Relaxed structures from a DFT study of interstitial Mo in HfO2 (P21/c)

They can include metastable forms, forms that only their symmetry keeps from distorting, and reference structures, such as a clean host or a free molecule. Many lattices were held, and may come from another functional. Learned potentials proposed many of the starting structures, and made any amorphous part.

A supercell with the defect (48 Hf, 1 Mo and 96 O atoms, charge +2), relaxed in HSE06:
145
Lattice="-4.2489 10.3633 -5.2169 4.2489 10.3633 5.2169 11.0918 -5.1816 -5.2374" pbc="T T T"
Hf 7.612 5.366 -8.881
O 6.114 6.525 -7.929
O 6.607 3.84 -7.715
O 6.659 9.029 -7.724
O 8.487 0.875 -7.049
O 3.353 6.035 -7.03
O 8.445 6.012 -7.03
O 8.464 11.233 -7.027
Hf 5.087 10.149 -6.753
Hf 5.07 4.953 -6.732
Hf 7.304 2.373 -6.332
Hf 2.227 7.516 -6.342
Hf 7.304 7.551 -6.318
O 9.026 8.634 -6.051
O 9.029 -1.725 -6.034
O 3.889 3.449 -6.017
O 9.018 3.461 -6.021
O 3.878 8.665 -6.021
O -1.298 8.766 -5.939
O 5.752 1.261 -5.385
O 10.888 6.453 -5.42
O 10.843 11.618 -5.352
O 10.845 -3.931 -5.339
O 10.853 1.257 -5.345
O 5.722 6.439 -5.334
O 0.629 6.466 -5.347
O 5.719 11.617 -5.335
O 6.211 3.925 -5.123
O 6.203 9.1 -5.113
O 0.936 9.238 -5.143
Mo -0.906 10.545 -4.756
O 8.068 1.724 -4.457
O 2.94 12.096 -4.455
O 2.914 6.92 -4.432
O 8.05 6.897 -4.442
O 8.016 12.083 -4.424
O -2.233 12.149 -4.302
Hf 4.652 2.805 -4.164
Hf 9.753 7.992 -4.164
Hf 9.73 13.147 -4.151
Hf -0.45 13.322 -4.154
Hf 9.763 -2.383 -4.149
Hf 9.775 2.811 -4.146
Hf -0.456 7.859 -4.123
Hf 4.653 7.984 -4.145
Hf 4.663 13.178 -4.139
Hf 6.945 0.21 -3.785
Hf 11.963 0.231 -3.703
Hf 1.791 5.386 -3.686
Hf 6.877 5.397 -3.716
Hf 12.006 5.395 -3.715
Hf 1.816 10.602 -3.724
Hf 6.854 10.576 -3.7
Hf 11.983 10.561 -3.702
Hf 6.885 15.746 -3.725
O 8.631 -0.86 -3.439
O 3.49 4.312 -3.412
O 8.585 4.302 -3.429
O 3.453 9.479 -3.404
O 8.581 9.496 -3.444
O 3.462 14.653 -3.388
O 8.587 14.674 -3.417
O -1.782 9.337 -3.344
O -0.031 11.509 -3.035
O 5.369 1.312 -2.832
O 10.436 6.511 -2.777
O 10.426 11.69 -2.754
O 5.306 16.846 -2.755
O 10.41 1.341 -2.729
O 0.207 6.464 -2.712
O 5.309 6.517 -2.736
O 5.275 11.695 -2.718
O 5.884 -1.419 -2.601
O 0.686 3.834 -2.481
O 5.784 3.84 -2.518
O 10.906 3.852 -2.52
O 0.625 8.991 -2.508
O 5.751 9.037 -2.5
O 10.896 9.022 -2.535
O 0.661 14.138 -2.496
O 5.789 14.196 -2.5
O 7.617 0.867 -1.85
Hf 4.393 -0.224 -1.798
O 12.741 6.049 -1.829
O 2.524 6.077 -1.819
O 7.618 6.058 -1.841
O 7.597 11.228 -1.811
O 2.41 11.263 -1.843
O 2.538 16.471 -1.829
O 2.611 0.834 -1.572
Hf 9.34 4.975 -1.565
Hf 9.331 10.15 -1.562
Hf -0.897 4.961 -1.514
Hf 4.239 4.995 -1.539
Hf -0.912 10.123 -1.482
Hf 4.197 10.156 -1.526
Hf -0.914 15.342 -1.516
Hf 4.236 15.34 -1.545
Hf 1.314 2.395 -1.058
Hf 6.493 2.405 -1.136
Hf 11.537 2.377 -1.098
Hf 1.328 7.556 -1.083
Hf 6.445 7.56 -1.114
Hf 11.572 7.56 -1.126
Hf 6.427 12.726 -1.08
Hf 1.305 17.92 -1.073
Hf 1.386 12.807 -1.004
O 3.021 3.511 -0.785
O 8.174 3.484 -0.81
O 13.25 3.455 -0.824
O 8.166 8.634 -0.844
O 3.024 8.673 -0.792
O 3.063 13.863 -0.754
O 4.882 1.388 -0.248
O 10 6.441 -0.161
O 4.872 6.484 -0.124
O 4.855 11.618 -0.102
O 10.481 9.112 0.046
O 0.25 3.916 0.119
O 10.465 3.93 0.098
O 5.372 4.002 0.095
O 0.235 9.116 0.117
O 5.35 9.129 0.106
O 0.242 14.296 0.113
O 5.367 14.298 0.119
O 0.186 19.446 0.127
O 2.056 6.92 0.81
O 7.211 6.881 0.751
O 12.285 6.908 0.785
O 2.099 12.097 0.828
O 2.084 17.203 0.768
O 7.168 12.062 0.851
Hf 8.945 7.94 0.998
Hf 3.777 7.979 1.079
Hf 3.828 13.181 1.121
Hf 6.04 5.438 1.517
Hf 5.985 10.533 1.512
O 7.718 9.441 1.749
O 2.617 4.382 1.806
O 2.632 9.507 1.81
O 2.618 14.658 1.83
O 4.452 6.502 2.496
O 4.531 11.689 2.531
O 4.928 9.025 2.723
Hf 3.346 10.13 3.708
